Relaxed structures: R-3 In6WO12(11-20) on I4/mmm Cs2HgO2(001)

2 cells of In6WO12(11-20) on 5 of Cs2HgO2(001), with [1-10-1] along [1-10]; the film is strained by +1.0% and −4.2% in the plane and +1.7% along its normal. The learned potential PET-MAD placed the film on the substrate, for up to three pairs of terminations. DFT then relaxed up to 6 Å on each side of the interface, with the rest of the substrate held and the rest of the film rigid, and the same atoms of each slab alone.

The interface (30 Cs, 15 Hg, 48 In, 126 O and 8 W atoms), relaxed in r2SCAN+rVV10:
227
Lattice="4.3577 4.3577 0 -13.0731 8.7154 0 0 0 53.76" pbc="T T F"
Cs -2.174 2.185 6.834
Cs 2.184 2.185 6.834
Cs -6.531 6.543 6.834
Cs -2.174 6.543 6.834
Cs -6.531 10.9 6.834
O 0.009 0.009 7.393
O -4.349 4.367 7.393
O 0.009 4.367 7.393
O -8.707 8.725 7.393
O -4.349 8.725 7.393
Hg 0.004 0.004 9.358
Hg -4.354 4.362 9.358
Hg 0.004 4.362 9.358
Hg -8.711 8.72 9.358
Hg -4.354 8.72 9.358
O 0 0 11.326
O -4.358 4.358 11.326
O 0 4.358 11.326
O -8.715 8.715 11.326
O -4.358 8.715 11.326
Cs -2.179 2.179 11.739
Cs 2.179 2.179 11.739
Cs -6.537 6.537 11.739
Cs -2.179 6.537 11.739
Cs -6.536 10.894 11.739
Cs 0 0 14.235
Cs -4.358 4.358 14.235
Cs 0 4.358 14.235
Cs -8.715 8.715 14.235
Cs -4.358 8.715 14.235
O -2.179 2.179 14.648
O 2.179 2.179 14.648
O -6.537 6.537 14.648
O -2.179 6.537 14.648
O -6.536 10.894 14.648
Hg -2.179 2.179 16.632
Hg 2.179 2.179 16.632
Hg -6.537 6.537 16.632
Hg -2.179 6.537 16.632
Hg -6.536 10.894 16.632
O -2.179 2.179 18.615
O 2.179 2.179 18.615
O -6.537 6.537 18.615
O -2.179 6.537 18.615
O -6.536 10.894 18.615
Cs 0 0 19.029
Cs -4.358 4.358 19.029
Cs 0 4.358 19.029
Cs -8.715 8.715 19.029
Cs -4.358 8.715 19.029
Cs -2.179 2.179 21.524
Cs 2.179 2.179 21.524
Cs -6.537 6.537 21.524
Cs -2.179 6.537 21.524
Cs -6.536 10.894 21.524
O -4.345 4.419 21.729
O -8.754 8.715 21.713
O 0.013 4.343 21.904
O 4.269 4.31 22.418
O -4.194 8.842 22.402
Hg -4.584 4.366 23.678
Hg -8.653 8.676 23.683
Hg 0.109 4.141 23.872
Hg 4.033 4.334 24.36
Hg -4.038 8.861 24.35
O -4.79 4.244 25.604
O -8.512 8.617 25.608
Cs -2.542 2.358 25.671
O 0.163 3.988 25.823
Cs -6.17 6.698 26.196
O 3.915 4.298 26.36
O -4.081 8.764 26.352
Cs -6.668 10.844 26.353
Cs -2.106 6.058 26.469
Cs -10.806 10.316 26.715
O -1.946 2.537 28.321
In 3.222 4.827 28.28
O -8.651 6.886 28.395
In -3.574 9.155 28.35
O -3.011 7.185 28.905
O -9.495 11.565 28.945
O -6.243 5.744 29.14
O 0.483 1.419 29.154
In -0.25 3.465 29.169
O -0.955 5.488 29.195
O -7.554 9.825 29.22
In -6.984 7.781 29.346
O 1.519 4.588 29.482
In 0.699 6.769 29.598
O -5.177 8.883 29.603
O -3.388 4.553 29.743
In -5.936 11.135 29.715
O -10.007 8.948 29.769
W -2.572 6.077 30.295
W -9.131 10.432 30.322
O -1.222 7.466 30.878
O -7.746 11.832 30.921
In 0.807 0.94 31.191
In -5.737 5.252 31.157
O 0.006 3.079 31.252
O -6.525 7.361 31.344
O -3.97 6.698 31.373
O -10.494 11.1 31.423
O -3.078 2.138 31.556
O -9.599 6.479 31.61
In 1.619 4.327 31.748
In -4.922 8.638 31.791
O -1.922 5.21 32.008
O -8.458 9.543 31.998
O -0.987 0.794 32.419
O -7.526 5.101 32.423
In -1.433 3.067 32.685
In -7.971 7.381 32.733
In -0.322 6.822 32.883
In -6.855 11.184 32.904
O -5.037 4.7 33.099
O -11.575 9.064 33.116
O 0.353 4.785 33.572
O -6.194 9.143 33.586
In -3.313 5.56 33.843
In -9.85 9.918 33.843
O -2.93 3.355 34.058
O -9.467 7.712 34.058
O 2.267 3.134 34.259
In 4.012 4.577 34.35
O -4.27 7.492 34.259
In -2.525 8.935 34.35
O -1.721 6.822 34.382
O -8.258 11.179 34.382
O -0.335 2.413 34.585
O -6.872 6.771 34.585
W 0.775 3.842 35.207
W -5.762 8.2 35.207
O 1.885 5.273 35.824
O -4.652 9.631 35.824
O -3.267 5.221 36.029
O -9.804 9.579 36.029
In -2.462 3.108 36.063
In -8.999 7.466 36.063
O -0.72 4.547 36.153
O -7.257 8.905 36.153
O -6.414 4.33 36.355
O -12.951 8.688 36.355
In -1.674 6.481 36.569
In -8.21 10.838 36.569
O 1.214 2.897 36.847
O -5.323 7.255 36.847
O -4.298 2.977 37.271
O -10.835 7.334 37.271
In -4.707 5.192 37.477
In -11.244 9.55 37.477
In 2.989 4.672 37.765
In -3.547 9.029 37.765
O -1.78 2.528 37.972
O -8.316 6.886 37.972
O -2.936 6.966 38.392
O -9.472 11.324 38.392
In -0.045 3.381 38.672
In -6.581 7.739 38.672
O 0.338 1.176 38.887
O -6.199 5.534 38.887
O -1.001 5.313 39.088
O -7.538 9.67 39.088
O 1.547 4.643 39.211
In 0.744 6.756 39.178
O -4.99 9 39.211
In -5.793 11.114 39.178
O -3.603 4.592 39.414
O -10.14 8.95 39.414
W -2.493 6.021 40.035
W -9.03 10.379 40.035
O -1.384 7.452 40.653
O -7.92 11.81 40.653
In 0.806 0.93 40.892
O 0.001 3.042 40.858
In -5.731 5.287 40.892
O -6.536 7.4 40.858
O -3.989 6.726 40.981
O -10.525 11.083 40.981
O -3.146 2.151 41.184
O -9.683 6.509 41.184
In 1.595 4.302 41.398
In -4.942 8.659 41.398
O -2.055 5.076 41.676
O -8.591 9.434 41.676
O -1.046 0.815 42.129
O -7.583 5.173 42.129
In -1.361 3.055 42.39
In -7.897 7.413 42.39
In -0.256 6.806 42.55
In -6.793 11.164 42.55
O -5.085 4.731 42.826
O -11.621 9.089 42.826
O 0.213 4.626 43.245
O -6.323 8.984 43.245
In -3.311 5.554 43.428
In -9.847 9.912 43.428
O -2.978 3.364 43.688
O -9.515 7.721 43.688
O 2.237 3.112 43.923
O -1.712 6.829 43.938
O -4.3 7.47 43.923
O -8.249 11.186 43.938
In 3.971 4.562 44.027
In -2.566 8.92 44.027
O -0.473 2.362 44.409
O -7.01 6.719 44.409
W 0.859 3.787 45.012
W -5.678 8.145 45.012
O 1.678 5.319 45.48
O -4.858 9.677 45.48
O -3.132 5.305 45.633
O -9.669 9.663 45.633
In -2.356 3.086 45.653
In -8.893 7.444 45.653
O -0.744 4.408 46.006
In -1.39 6.432 46.003
O -7.281 8.766 46.006
In -7.926 10.79 46.003
O -2.234 8.437 46.071
O -8.77 12.795 46.071
O 1.262 2.705 46.448
O -5.274 7.063 46.448
In -4.894 5.051 46.589
In -11.43 9.408 46.589
O -4.117 3.082 46.893
O -10.653 7.44 46.893

The strained slab of R-3 In6WO12(11-20) alone (48 In, 96 O and 8 W atoms), relaxed in r2SCAN+rVV10:
152
Lattice="4.3577 4.3577 0 -13.0731 8.7154 0 0 0 32" pbc="T T F"
O -1.954 2.424 6.732
O -8.49 6.782 6.732
In 3.177 4.806 7.018
In -3.36 9.164 7.018
O -2.981 7.154 7.176
O -9.518 11.512 7.177
O 0.51 1.417 7.565
In -0.321 3.425 7.626
O -0.966 5.448 7.62
O -6.027 5.774 7.564
In -6.858 7.783 7.626
O -7.502 9.806 7.62
O 1.425 4.545 7.992
In 0.647 6.772 7.971
O -5.111 8.903 7.992
In -5.89 11.13 7.971
O -3.382 4.535 8.138
O -9.919 8.893 8.138
W -2.571 6.071 8.614
W -9.107 10.429 8.614
O -1.242 7.497 9.219
O -7.778 11.855 9.219
In 0.85 0.939 9.598
In -5.686 5.297 9.597
O -0.001 3.034 9.689
O -3.951 6.738 9.709
O -6.538 7.392 9.689
O -10.488 11.096 9.709
O -3.096 2.137 9.934
O -9.633 6.494 9.934
In 1.597 4.301 10.197
In -4.939 8.659 10.196
O -1.928 5.231 10.374
O -8.464 9.588 10.374
O -0.991 0.771 10.795
O -7.527 5.128 10.796
In -1.464 3.048 11.069
In -8.001 7.406 11.069
In -0.354 6.808 11.235
In -6.89 11.166 11.235
O -5.035 4.692 11.497
O -11.571 9.05 11.497
O 0.342 4.793 11.962
O -6.194 9.15 11.962
In -3.314 5.559 12.22
In -9.851 9.916 12.22
O -2.932 3.353 12.435
O -9.468 7.711 12.435
O 2.266 3.132 12.636
O -4.271 7.49 12.636
In 4.011 4.576 12.726
In -2.526 8.933 12.726
O -1.722 6.82 12.759
O -8.259 11.178 12.759
O -0.336 2.412 12.962
O -6.873 6.769 12.962
W 0.774 3.841 13.583
W -5.763 8.198 13.583
O 1.884 5.272 14.201
O -4.653 9.63 14.201
In -2.464 3.107 14.44
O -3.269 5.22 14.406
In -9 7.465 14.44
O -9.805 9.577 14.406
O -0.722 4.545 14.529
O -7.258 8.903 14.529
O -6.416 4.329 14.732
O -12.952 8.686 14.732
In -1.675 6.479 14.946
In -8.211 10.837 14.946
O 1.213 2.896 15.224
O -5.324 7.253 15.224
O -4.299 2.975 15.648
O -10.836 7.333 15.648
In -4.709 5.19 15.854
In -11.245 9.548 15.854
In 2.988 4.67 16.142
In -3.548 9.028 16.142
O -1.781 2.527 16.349
O -8.318 6.884 16.349
O -2.937 6.965 16.769
O -9.473 11.322 16.769
In -0.046 3.38 17.048
In -6.582 7.738 17.048
O 0.337 1.174 17.264
O -6.2 5.532 17.264
O -1.003 5.311 17.465
O -7.539 9.669 17.465
O 1.546 4.641 17.588
In 0.742 6.754 17.555
O -4.991 8.999 17.588
In -5.794 11.112 17.555
O -3.604 4.591 17.791
O -10.141 8.948 17.791
W -2.494 6.019 18.412
W -9.031 10.377 18.412
O -1.385 7.451 19.03
O -7.921 11.808 19.03
O 0 3.041 19.235
O -6.537 7.399 19.235
In 0.805 0.928 19.269
In -5.732 5.286 19.269
O -3.99 6.724 19.358
O -10.527 11.082 19.358
O -3.147 2.15 19.561
O -9.684 6.508 19.561
In 1.593 4.3 19.775
In -4.943 8.658 19.775
O -2.056 5.075 20.053
O -8.592 9.432 20.053
O -1.047 0.814 20.506
O -7.584 5.172 20.506
In -1.362 3.053 20.767
In -7.899 7.411 20.767
In -0.257 6.805 20.927
In -6.794 11.162 20.927
O -5.086 4.73 21.203
O -11.622 9.088 21.203
O 0.212 4.625 21.622
O -6.324 8.982 21.622
In -3.312 5.553 21.805
In -9.848 9.911 21.805
O -2.979 3.362 22.065
O -9.516 7.72 22.065
O 2.236 3.11 22.299
O -1.714 6.827 22.315
O -4.301 7.468 22.299
O -8.25 11.185 22.315
In 3.97 4.561 22.404
In -2.567 8.919 22.404
O -0.474 2.36 22.786
O -7.011 6.718 22.786
W 0.858 3.785 23.389
W -5.679 8.143 23.389
O 1.677 5.318 23.856
O -4.859 9.675 23.856
In -2.357 3.085 24.03
O -3.133 5.304 24.01
In -8.894 7.442 24.03
O -9.67 9.661 24.01
O -0.746 4.407 24.383
In -1.391 6.431 24.38
O -2.235 8.436 24.448
O -7.282 8.764 24.383
In -7.927 10.788 24.38
O -8.772 12.794 24.448
O 1.261 2.704 24.825
O -5.275 7.061 24.825
In -4.895 5.049 24.966
In -11.431 9.407 24.966
O -4.118 3.081 25.27
O -10.655 7.438 25.27
